Relaxed crystal structures

Rh4ZnAl3 (Pmmm), relaxed in r2SCAN:
{"group": "Pmmm", "cell": {"a": 2.975, "b": 4.215, "c": 8.418}, "sites": [["Rh", "1a", 0, 0, 0], ["Rh", "1c", 0, 0, 0.5], ["Rh", "2r", 0, 0.5, 0.2553], ["Zn", "1f", 0.5, 0.5, 0], ["Al", "1h", 0.5, 0.5, 0.5], ["Al", "2s", 0.5, 0, 0.2473]]}

TiRh3Zn2 (Cmmm), relaxed in r2SCAN:
{"group": "Cmmm", "cell": {"a": 4.269, "b": 12.802, "c": 5.994}, "sites": [["Ti", "4i", 0, 0.1609, 0], ["Rh", "4k", 0, 0, 0.254], ["Rh", "8n", 0, 0.3316, 0.2483], ["Zn", "2b", 0.5, 0, 0], ["Zn", "2c", 0.5, 0, 0.5], ["Zn", "4j", 0, 0.1678, 0.5]]}

WRh4Zn3 (P4/mmm), relaxed in r2SCAN:
{"group": "P4/mmm", "cell": {"a": 4.22, "c": 6.16}, "sites": [["W", "1a", 0, 0, 0], ["Rh", "4i", 0, 0.5, 0.2494], ["Zn", "1b", 0, 0, 0.5], ["Zn", "1c", 0.5, 0.5, 0], ["Zn", "1d", 0.5, 0.5, 0.5]]}

TaRh4Zn3 (P4/mmm), relaxed in r2SCAN:
{"group": "P4/mmm", "cell": {"a": 4.27, "c": 6.087}, "sites": [["Ta", "1a", 0, 0, 0], ["Rh", "4i", 0, 0.5, 0.2531], ["Zn", "1b", 0, 0, 0.5], ["Zn", "1c", 0.5, 0.5, 0], ["Zn", "1d", 0.5, 0.5, 0.5]]}

ErRh3Zn2 (P-3m1), relaxed in r2SCAN:
{"group": "P-3m1", "cell": {"a": 4.403, "c": 5.374}, "sites": [["Er", "1a", 0, 0, 0], ["Rh", "1b", 0, 0, 0.5], ["Rh", "2d", "1/3", "2/3", 0.1945], ["Zn", "2d", "1/3", "2/3", 0.672]]}
